Relaxed structures from a DFT study of one Ti atom on free-standing monolayer 1H-WSe2 with one Se vacancy in the upper face

They can include metastable forms and reference structures, such as a clean host or a free molecule. Learned potentials proposed many of the starting structures, and made any amorphous part.

A slab (Se53TiW27, net moment 2 μB), relaxed in r2SCAN+rVV10:
81
Lattice="14.8463 8.5715 0 -14.8463 8.5715 0 0 0 17" pbc="T T F"
Se -0.001 0.022 6.705
Se 1.645 2.921 6.849
Se -11.514 8.571 6.85
Se -4.947 2.878 6.931
Se -1.647 2.92 6.851
Se 4.945 2.878 6.93
Se -9.868 5.719 6.919
Se -6.587 5.734 6.948
Se -3.301 5.74 6.943
Se 3.298 5.74 6.942
Se 6.584 5.734 6.948
Se 9.866 5.72 6.919
Se -0.001 5.773 6.919
Se -8.246 8.593 6.943
Se -1.655 8.607 6.948
Se 1.652 8.607 6.948
Se 8.245 8.593 6.943
Se 11.512 8.571 6.851
Se -6.608 11.442 6.948
Se -3.302 11.45 6.943
Se 3.3 11.45 6.943
Se 6.606 11.442 6.948
Se -0.001 11.456 6.931
Se -1.687 14.292 6.852
Se 1.685 14.292 6.852
Se -4.95 8.594 6.958
Se 4.948 8.595 6.958
W -1.589 0.94 8.441
W 1.588 0.941 8.439
W -0.001 15.333 8.443
W -0.001 3.831 8.534
W -11.549 6.69 8.535
W 11.547 6.69 8.535
W -6.589 3.827 8.61
W -3.279 3.809 8.581
W 3.277 3.809 8.58
W 6.587 3.826 8.61
W -8.247 6.686 8.604
W -4.943 6.685 8.619
W -1.648 6.693 8.603
W 1.646 6.693 8.603
W 4.941 6.685 8.619
W 8.245 6.686 8.604
W -9.929 9.541 8.581
W -6.607 9.543 8.619
W 6.605 9.543 8.619
W 9.927 9.541 8.581
W -3.3 9.555 8.619
W -0.001 9.559 8.61
W 3.297 9.555 8.619
W -4.954 12.404 8.604
W -1.641 12.433 8.581
W 1.639 12.434 8.581
W 4.952 12.404 8.604
Se -1.582 2.788 10.203
Se 1.58 2.788 10.202
Se -0.001 5.709 10.245
Se -9.923 5.751 10.246
Se 9.92 5.751 10.246
Se -11.664 8.582 10.202
Se 11.661 8.581 10.202
Se -1.605 14.413 10.203
Se 1.603 14.414 10.203
Ti 0.004 0.029 10.295
Se -4.922 2.864 10.258
Se 4.919 2.864 10.257
Se -6.599 5.733 10.278
Se -3.282 5.707 10.266
Se 3.279 5.707 10.265
Se 6.597 5.732 10.277
Se -8.284 8.593 10.266
Se -4.95 8.594 10.284
Se -1.647 8.597 10.277
Se 1.644 8.597 10.277
Se 4.948 8.594 10.284
Se 8.282 8.593 10.266
Se -6.604 11.454 10.278
Se -3.284 11.482 10.266
Se -0.001 11.484 10.257
Se 3.282 11.482 10.266
Se 6.602 11.454 10.278

A slab (Se53TiW27), relaxed in r2SCAN+rVV10:
81
Lattice="14.8463 8.5715 0 -14.8463 8.5715 0 0 0 17" pbc="T T F"
Ti -1.76 1.017 6.02
Se -14.74 8.508 7.295
Se 1.703 2.912 7.512
Se -1.672 14.209 7.508
Se -4.958 2.862 7.613
Se -1.629 2.906 7.578
Se 4.968 2.867 7.62
Se -9.911 5.721 7.616
Se -6.608 5.718 7.648
Se -3.309 5.725 7.628
Se 3.318 5.739 7.63
Se 6.596 5.718 7.641
Se 0.015 5.761 7.594
Se 11.514 8.527 7.573
Se -11.549 8.61 7.581
Se -8.254 8.569 7.633
Se -1.655 8.57 7.64
Se 1.66 8.588 7.641
Se 8.234 8.574 7.628
Se -6.609 11.411 7.642
Se -3.313 11.399 7.629
Se 0.001 11.405 7.618
Se 3.298 11.432 7.633
Se 6.59 11.434 7.648
Se -4.982 14.249 7.594
Se 1.615 14.266 7.58
Se -4.96 8.563 7.652
Se 4.951 8.584 7.652
W 1.497 1.034 9.121
W -0.148 15.324 9.117
W -1.385 0.809 9.17
W 0.071 3.821 9.218
W -11.596 6.694 9.233
W -3.271 15.167 9.217
W -6.591 3.805 9.3
W -3.296 3.79 9.261
W 3.297 3.806 9.265
W 6.597 3.811 9.303
W -8.274 6.671 9.301
W -4.949 6.657 9.312
W -1.644 6.652 9.289
W 1.654 6.674 9.291
W 4.954 6.675 9.311
W 8.264 6.668 9.289
W -9.914 9.539 9.274
W -6.614 9.512 9.315
W -3.305 9.514 9.311
W -0.003 9.523 9.302
W 3.301 9.542 9.314
W 6.607 9.527 9.312
W 9.917 9.529 9.26
W -4.954 12.373 9.291
W -1.648 12.383 9.264
W 1.628 12.386 9.273
W 4.932 12.4 9.3
Se -1.536 2.725 10.84
Se 11.724 8.54 10.835
Se -11.718 8.621 10.844
Se 1.52 14.407 10.841
Se -4.91 2.833 10.947
Se 1.606 2.791 10.909
Se 0.012 5.679 10.937
Se -9.968 5.753 10.942
Se -4.911 14.293 10.937
Se -1.613 14.353 10.909
Se 4.928 2.853 10.953
Se -6.614 5.709 10.968
Se -3.279 5.671 10.956
Se 3.292 5.696 10.956
Se 6.613 5.72 10.966
Se -8.296 8.572 10.969
Se -4.956 8.561 10.98
Se -1.648 8.555 10.966
Se 1.65 8.572 10.969
Se 4.954 8.582 10.98
Se 8.298 8.575 10.956
Se -6.599 11.428 10.97
Se -3.288 11.443 10.955
Se -0.008 11.447 10.952
Se 6.594 11.443 10.967
Se 3.274 11.469 10.968

A slab (Se53TiW27), relaxed in r2SCAN+rVV10:
81
Lattice="14.8463 8.5715 0 -14.8463 8.5715 0 0 0 17" pbc="T T F"
Ti 12.795 7.387 6.003
Se 14.811 8.552 7.321
Se 1.649 2.828 7.594
Se -4.982 2.907 7.643
Se -1.675 2.91 7.552
Se 4.946 2.856 7.634
Se -9.876 5.707 7.628
Se 0.004 5.737 7.629
Se 3.3 5.707 7.646
Se 6.597 5.717 7.641
Se 9.925 5.731 7.593
Se -11.572 8.585 7.593
Se -8.254 8.577 7.646
Se 8.224 8.593 7.628
Se 11.503 8.745 7.567
Se -6.597 11.427 7.641
Se -3.293 11.399 7.629
Se 0.026 11.376 7.644
Se -1.519 14.163 7.569
Se 1.682 14.239 7.552
Se -6.6 5.729 7.664
Se -3.307 5.73 7.656
Se -4.952 8.57 7.667
Se -1.646 8.566 7.665
Se 1.661 8.563 7.665
Se 4.945 8.57 7.667
Se 3.308 11.414 7.657
Se 6.595 11.435 7.664
W -1.518 1.002 9.143
W 0.111 15.331 9.144
W -0.02 3.795 9.245
W 11.642 6.723 9.186
W -13.38 9.416 9.176
W 3.277 15.229 9.244
W -6.606 3.827 9.331
W -3.292 3.803 9.295
W 3.283 3.782 9.287
W 6.599 3.81 9.301
W -8.258 6.678 9.317
W -4.95 6.67 9.334
W -1.645 6.659 9.319
W 1.654 6.652 9.317
W 4.949 6.656 9.319
W 8.273 6.684 9.279
W -9.93 9.524 9.287
W -6.608 9.53 9.319
W -3.298 9.528 9.325
W 0.011 9.509 9.331
W 3.3 9.522 9.334
W 6.602 9.524 9.325
W 9.87 9.566 9.288
W -1.627 12.337 9.289
W -4.921 12.394 9.279
W 1.647 12.392 9.295
W 4.944 12.39 9.319
Se 11.688 8.615 10.836
Se -1.541 14.388 10.836
Se 1.57 2.724 10.885
Se -1.591 2.776 10.922
Se 10 5.774 10.886
Se -11.702 8.569 10.886
Se 1.61 14.379 10.923
Se 4.927 2.845 10.96
Se -4.937 2.862 10.98
Se -9.937 5.743 10.96
Se -6.613 5.73 10.997
Se -3.287 5.692 10.983
Se 0.005 5.665 10.96
Se 3.292 5.671 10.976
Se 6.631 5.717 10.961
Se -8.289 8.587 10.976
Se -4.956 8.583 10.992
Se -1.649 8.562 10.992
Se 1.655 8.551 10.997
Se 4.955 8.56 10.992
Se 8.278 8.567 10.972
Se 0.01 11.437 10.981
Se 6.59 11.434 10.992
Se -6.58 11.457 10.962
Se -3.289 11.458 10.973
Se 3.285 11.451 10.984

A slab (Se53TiW27), relaxed in r2SCAN+rVV10:
81
Lattice="14.8463 8.5715 0 -14.8463 8.5715 0 0 0 17" pbc="T T F"
Ti 0.004 2.058 5.874
Se -0.007 0.01 7.551
Se -1.673 2.844 7.742
Se -11.522 8.577 7.703
Se 11.513 8.575 7.697
Se -1.623 14.29 7.745
Se 1.628 14.284 7.737
Se 1.666 2.827 7.756
Se -6.598 5.717 7.787
Se -3.306 5.726 7.777
Se 0 5.712 7.771
Se 3.302 5.72 7.78
Se 6.595 5.714 7.79
Se -8.241 8.574 7.783
Se -4.945 8.577 7.8
Se -1.649 8.575 7.801
Se 1.647 8.573 7.801
Se 4.941 8.572 7.8
Se 8.235 8.57 7.781
Se -9.877 11.43 7.772
Se -6.592 11.424 7.791
Se -3.29 11.432 7.79
Se -0.001 11.428 7.789
Se 3.289 11.428 7.788
Se 6.589 11.422 7.788
Se 9.871 11.432 7.766
Se -4.959 14.274 7.763
Se 4.961 14.273 7.759
W -13.238 9.377 9.323
W 13.224 9.41 9.307
W 0.02 15.401 9.339
W -3.319 3.801 9.418
W -0.006 3.784 9.413
W 3.314 3.798 9.424
W -11.555 6.686 9.386
W -8.257 6.666 9.443
W -1.647 6.65 9.449
W 8.255 6.666 9.444
W 11.557 6.692 9.388
W -9.918 9.52 9.428
W 9.912 9.522 9.422
W -4.941 12.386 9.45
W -1.637 12.405 9.441
W 1.637 12.405 9.44
W 4.94 12.385 9.447
W 8.241 12.378 9.447
W 1.645 6.649 9.451
W -4.945 6.664 9.457
W 4.941 6.661 9.459
W -6.601 9.523 9.46
W -3.296 9.533 9.465
W -0.001 9.53 9.463
W 3.294 9.531 9.465
W 6.598 9.522 9.458
W -8.245 12.376 9.452
Se -1.625 2.728 11.019
Se 1.613 2.717 11.018
Se -1.583 14.409 11.043
Se -6.607 5.713 11.114
Se -3.292 5.681 11.111
Se -0.002 5.662 11.104
Se 3.287 5.679 11.115
Se 6.606 5.713 11.116
Se 9.934 5.736 11.091
Se -11.637 8.551 11.072
Se -8.277 8.571 11.109
Se -4.948 8.57 11.126
Se -1.648 8.561 11.122
Se 1.646 8.56 11.123
Se 4.947 8.569 11.126
Se 8.275 8.572 11.107
Se 11.636 8.564 11.063
Se -9.911 11.417 11.105
Se -6.593 11.434 11.12
Se 6.591 11.433 11.117
Se 9.907 11.418 11.099
Se -3.282 11.459 11.12
Se 0 11.458 11.118
Se 3.282 11.457 11.118
Se 4.915 14.304 11.09
Se 1.595 14.404 11.051

A slab (Se53TiW27, net moment 2 μB), relaxed in r2SCAN+rVV10:
81
Lattice="14.8463 8.5715 0 -14.8463 8.5715 0 0 0 17" pbc="T T F"
Se -0.048 0.07 6.642
Se 1.638 3.133 6.636
Se -1.682 2.981 6.757
Se -0.034 5.868 6.83
Se -1.898 14.144 6.817
Se 1.852 14.201 6.773
Se 5.153 14.156 6.825
Se 4.898 2.827 6.883
Se 9.691 5.61 6.852
Se -6.55 5.652 6.95
Se -3.324 5.73 6.908
Se 6.529 5.693 6.924
Se 3.3 5.805 6.871
Se -11.612 8.523 6.875
Se -8.296 8.511 6.927
Se -5.015 8.535 6.92
Se -1.698 8.624 6.896
Se 1.651 8.648 6.895
Se 4.983 8.588 6.927
Se -6.695 11.357 6.928
Se -3.413 11.376 6.925
Se 3.359 11.415 6.923
Se 9.933 11.357 6.945
Se -0.045 11.47 6.881
Se 8.297 8.532 6.959
Se 11.64 8.489 6.997
Se 6.678 11.355 6.955
W 1.501 1.399 8.332
W -1.399 1.211 8.447
W 1.301 16.045 8.354
W -0.022 3.94 8.452
W 3.246 3.867 8.498
W -1.67 6.718 8.547
W 1.628 6.729 8.531
W -9.974 9.493 8.547
W 1.635 12.359 8.533
W 3.595 14.982 8.538
W -3.258 3.809 8.564
W 6.507 3.774 8.578
W -8.219 6.598 8.607
W 8.179 6.606 8.606
W -4.946 6.651 8.602
W 4.916 6.689 8.584
W -6.669 9.46 8.6
W -3.378 9.492 8.581
W 3.323 9.534 8.583
W 6.643 9.471 8.623
W 9.977 9.469 8.614
W -0.029 9.575 8.554
W -5.075 12.337 8.594
W -1.735 12.31 8.572
W 5.038 12.348 8.601
W 8.311 12.324 8.624
W -3.59 15.018 8.576
Ti -1.159 15.615 8.604
Se 11.863 8.515 10.123
Se -11.838 8.555 10.053
Se 1.608 14.322 10.146
Se 4.828 2.824 10.205
Se -1.541 2.924 10.225
Se 1.562 2.973 10.198
Se -3.27 5.712 10.238
Se 3.247 5.738 10.207
Se -0.014 5.785 10.188
Se -8.352 8.535 10.25
Se -1.672 8.601 10.225
Se 1.627 8.61 10.217
Se -3.394 11.37 10.239
Se 3.296 11.444 10.227
Se -0.024 11.461 10.223
Se 9.715 5.614 10.339
Se -6.552 5.671 10.28
Se 6.506 5.676 10.259
Se -5 8.543 10.273
Se 8.313 8.519 10.282
Se 4.946 8.569 10.273
Se -6.711 11.366 10.258
Se 6.659 11.365 10.286
Se 9.99 11.372 10.27
Se -1.894 14.114 10.364
Se 5.067 14.192 10.355

A slab (Se53TiW27, net moment 2 μB), relaxed in r2SCAN+rVV10:
81
Lattice="14.8463 8.5715 0 -14.8463 8.5715 0 0 0 17" pbc="T T F"
Se -2.231 13.78 6.321
Se 11.521 8.614 6.928
Se 0.157 0.171 6.962
Se 9.671 5.66 6.999
Se -4.964 2.88 7.118
Se -1.639 2.875 7.071
Se 1.717 2.972 7.066
Se -0.003 5.723 7.149
Se 6.517 5.707 7.145
Se -1.675 8.533 7.146
Se 8.194 8.583 7.1
Se -3.434 11.238 7.079
Se 0.051 11.379 7.057
Se 4.948 2.865 7.187
Se -9.886 5.734 7.191
Se -6.605 5.711 7.193
Se -3.309 5.701 7.16
Se 3.296 5.756 7.157
Se -4.992 8.509 7.183
Se -11.443 8.592 7.169
Se -8.248 8.564 7.213
Se 1.652 8.568 7.151
Se 4.928 8.594 7.156
Se -6.671 11.372 7.152
Se 3.295 11.472 7.167
Se 6.575 11.454 7.176
Se 1.544 14.42 7.353
Ti -0.909 15.186 7.59
W 11.389 6.652 8.518
W 13.255 9.453 8.607
W -1.704 12.311 8.558
W 1.741 1.079 8.742
W 9.913 9.503 8.714
W -4.993 12.371 8.734
W -3.277 3.769 8.785
W 0.023 3.779 8.77
W 6.583 3.82 8.836
W 3.309 3.865 8.83
W -1.658 6.644 8.822
W 1.642 6.673 8.825
W 4.924 6.694 8.834
W 8.189 6.666 8.765
W -3.335 9.462 8.825
W -0.022 9.525 8.782
W 3.289 9.547 8.822
W 6.59 9.53 8.812
W 1.609 12.36 8.824
W 8.254 12.368 8.83
W -4.944 6.631 8.859
W -11.463 6.684 8.907
W -8.238 6.658 8.878
W -9.88 9.549 8.876
W -6.601 9.502 8.863
W 4.935 12.411 8.859
W 0.643 15.982 9.285
Se -1.524 14.452 9.936
Se 11.632 8.473 10.279
Se -1.588 2.684 10.379
Se 9.922 5.731 10.361
Se 8.289 8.568 10.427
Se 9.935 11.358 10.44
Se -3.278 11.477 10.366
Se -0.116 11.475 10.385
Se 1.641 2.871 10.479
Se 4.948 2.901 10.521
Se -3.271 5.643 10.494
Se -6.577 5.676 10.527
Se -0.008 5.672 10.467
Se 6.595 5.741 10.486
Se 3.284 5.752 10.512
Se -4.946 8.545 10.529
Se -11.598 8.619 10.534
Se -8.242 8.577 10.548
Se -1.646 8.56 10.479
Se 1.617 8.595 10.473
Se 4.942 8.6 10.492
Se 3.261 11.433 10.499
Se 6.602 11.417 10.495
Se -6.578 11.452 10.48
Se -9.853 5.713 10.568
Se 1.744 14.247 10.679

A slab (Se53TiW27, net moment 2 μB), relaxed in r2SCAN+rVV10:
81
Lattice="14.8463 8.5715 0 -14.8463 8.5715 0 0 0 17" pbc="T T F"
Se -0.462 0.268 5.658
Ti -14.154 8.172 7.453
Se -1.588 2.744 8.004
Se -4.915 2.837 8.02
Se 1.627 2.812 7.984
Se 4.947 2.869 8.006
Se -9.915 5.724 7.998
Se -6.595 5.707 8.017
Se -3.282 5.671 8.017
Se 0.001 5.702 8.005
Se 3.298 5.702 8.013
Se 6.606 5.72 8.016
Se -11.613 8.597 7.963
Se -8.267 8.578 8.011
Se -4.947 8.558 8.018
Se -1.651 8.561 8.016
Se 1.652 8.568 8.015
Se 4.96 8.576 8.018
Se 8.293 8.577 8.017
Se 11.676 8.574 8.004
Se -6.595 11.427 8.015
Se -3.29 11.435 8.013
Se -0.012 11.423 8.006
Se 3.283 11.441 8.011
Se 6.606 11.428 8.017
Se -4.939 14.29 8.005
Se -1.622 14.326 7.984
Se 1.594 14.329 7.963
W -1.354 0.781 9.609
W -11.589 6.69 9.649
W 1.448 0.947 9.658
W -6.583 3.8 9.679
W -3.254 3.755 9.681
W 0.016 3.776 9.656
W 3.29 3.787 9.675
W 6.597 3.809 9.676
W -4.936 6.646 9.68
W -1.643 6.648 9.677
W -8.269 6.67 9.669
W 1.648 6.656 9.676
W 4.949 6.665 9.678
W 8.267 6.669 9.677
W -9.937 9.543 9.666
W -6.607 9.518 9.677
W -3.298 9.523 9.679
W -0.001 9.524 9.676
W 3.299 9.534 9.677
W 6.622 9.522 9.68
W 9.967 9.51 9.681
W -4.941 12.386 9.677
W -1.635 12.399 9.675
W 1.613 12.405 9.666
W 4.935 12.396 9.668
W -3.263 15.239 9.656
W -0.097 15.415 9.658
Se -1.565 2.704 11.301
Se -4.915 2.837 11.342
Se 1.613 2.81 11.335
Se -9.94 5.738 11.322
Se -6.605 5.711 11.336
Se -3.277 5.671 11.342
Se 0.001 5.685 11.336
Se 3.296 5.7 11.339
Se 6.607 5.718 11.34
Se -11.669 8.581 11.299
Se -8.287 8.578 11.331
Se -4.95 8.56 11.34
Se -1.649 8.561 11.34
Se 1.652 8.568 11.339
Se 4.957 8.578 11.34
Se 8.295 8.573 11.342
Se 11.721 8.574 11.301
Se -9.906 11.42 11.341
Se -6.595 11.427 11.34
Se -3.289 11.437 11.339
Se 0.003 11.439 11.34
Se 6.597 11.435 11.336
Se 3.273 11.458 11.331
Se -4.923 14.299 11.336
Se -1.627 14.34 11.335
Se 1.58 14.386 11.299

A slab (Se53TiW27, net moment 2 μB), relaxed in r2SCAN+rVV10:
81
Lattice="14.8463 8.5715 0 -14.8463 8.5715 0 0 0 17" pbc="T T F"
Se 1.536 3.458 6.538
Se -11.088 8.179 6.538
Se 4.954 2.865 6.918
Se 14.829 8.566 6.868
Ti 2.152 1.247 7.007
Se -1.72 2.878 7.003
Se 3.322 5.826 7.032
Se -8.144 8.542 7.032
Se 11.52 8.589 7.025
Se 1.629 14.221 7.003
Se -1.652 14.26 7.025
Se -6.576 5.691 7.099
Se -3.326 5.736 7.104
Se 6.604 5.74 7.057
Se 9.903 5.722 7.076
Se -0.088 5.845 7.07
Se -4.929 8.57 7.113
Se -1.674 8.606 7.123
Se 1.636 8.609 7.099
Se 4.953 8.596 7.114
Se 8.24 8.574 7.101
Se -6.577 11.427 7.057
Se -3.305 11.428 7.101
Se -0.017 11.414 7.102
Se 3.301 11.401 7.104
Se 6.613 11.397 7.123
Se 9.873 11.428 7.102
Se 5.015 14.151 7.07
W 3.246 3.799 8.546
W -9.937 9.49 8.546
W -1.588 0.964 8.625
W -0.017 3.824 8.608
W 3.299 15.223 8.608
W 0.036 15.292 8.625
W -3.311 3.811 8.743
W 6.571 3.798 8.67
W -8.245 6.649 8.725
W 1.632 6.685 8.725
W 4.956 6.671 8.742
W 8.251 6.663 8.747
W 11.589 6.695 8.701
W -6.596 9.535 8.742
W 9.906 9.519 8.749
W -4.955 12.392 8.747
W -1.654 12.398 8.749
W 1.641 12.377 8.743
W -4.961 6.667 8.784
W -1.694 6.701 8.782
W -3.311 9.546 8.793
W -0.011 9.532 8.785
W 3.29 9.52 8.784
W 6.608 9.509 8.793
W 4.952 12.332 8.782
W 8.246 12.374 8.785
W 1.139 0.662 9.067
Se 4.85 2.805 10.228
Se -1.58 2.809 10.322
Se 1.581 2.817 10.305
Se 3.273 5.628 10.329
Se -11.619 8.539 10.305
Se -8.34 8.599 10.329
Se 1.638 14.377 10.322
Se -6.628 5.724 10.438
Se -3.311 5.694 10.446
Se -0.013 5.67 10.359
Se 6.586 5.668 10.386
Se 9.938 5.742 10.39
Se 1.639 8.548 10.438
Se 4.942 8.543 10.444
Se 8.278 8.547 10.436
Se -4.98 8.586 10.444
Se 11.671 8.594 10.355
Se -6.649 11.448 10.386
Se 3.272 11.435 10.446
Se 9.915 11.412 10.43
Se -3.309 11.474 10.436
Se -0.01 11.458 10.43
Se 4.901 14.304 10.359
Se -1.572 14.389 10.355
Se -1.663 8.589 10.462
Se 6.603 11.415 10.462

A slab (Se53TiW27, net moment 2 μB), relaxed in r2SCAN+rVV10:
81
Lattice="14.8463 8.5715 0 -14.8463 8.5715 0 0 0 17" pbc="T T F"
Se -2.228 14.084 6.537
Se 2.217 14.084 6.537
Se -0.005 0.018 6.868
Se -0.006 11.42 6.919
Se -1.681 2.872 7.024
Se 1.669 2.872 7.024
Se -11.503 8.621 7.003
Se 11.492 8.621 7.003
Se -3.386 11.352 7.033
Se 3.375 11.352 7.033
Ti -0.005 14.653 7.008
Se -4.962 2.878 7.102
Se 4.951 2.878 7.102
Se -9.749 5.724 7.07
Se -6.565 5.717 7.123
Se -3.307 5.719 7.101
Se -0.006 5.705 7.077
Se 3.296 5.719 7.101
Se 6.554 5.717 7.123
Se 9.739 5.724 7.07
Se -8.224 8.584 7.105
Se -4.969 8.555 7.114
Se -1.67 8.554 7.058
Se 1.659 8.553 7.058
Se 4.958 8.555 7.114
Se 8.213 8.583 7.105
Se -6.639 11.42 7.1
Se 6.628 11.42 7.1
W -1.669 12.432 8.547
W 1.658 12.432 8.547
W -11.536 6.674 8.608
W 11.525 6.674 8.608
W -13.226 9.465 8.625
W 13.215 9.465 8.625
W -3.292 3.804 8.749
W -0.006 3.758 8.701
W 3.281 3.804 8.749
W -1.646 6.666 8.748
W 1.635 6.665 8.748
W -9.9 9.533 8.743
W -3.3 9.516 8.743
W 3.29 9.516 8.743
W 9.889 9.533 8.743
W -0.005 9.553 8.671
W -4.975 12.386 8.725
W 4.964 12.386 8.725
W -6.595 3.814 8.786
W 6.584 3.814 8.786
W -8.205 6.688 8.782
W -4.933 6.665 8.793
W 4.922 6.666 8.793
W 8.194 6.688 8.782
W -6.601 9.533 8.785
W 6.591 9.533 8.785
W -0.005 15.828 9.066
Se -0.005 11.54 10.229
Se -11.633 8.535 10.322
Se 11.622 8.535 10.322
Se -3.239 11.494 10.33
Se 3.228 11.494 10.33
Se -1.65 14.365 10.305
Se 1.64 14.365 10.305
Se -1.609 2.738 10.355
Se 1.598 2.738 10.355
Se -4.928 2.85 10.43
Se 4.916 2.85 10.43
Se -9.939 5.747 10.359
Se -3.265 5.699 10.437
Se -0.005 5.665 10.391
Se 3.254 5.699 10.437
Se 9.928 5.747 10.36
Se -8.269 8.591 10.446
Se -4.929 8.591 10.444
Se -1.617 8.605 10.387
Se 1.606 8.605 10.387
Se 4.918 8.591 10.444
Se 8.258 8.591 10.446
Se -6.585 11.449 10.439
Se 6.574 11.449 10.439
Se -6.586 5.717 10.463
Se 6.575 5.717 10.463
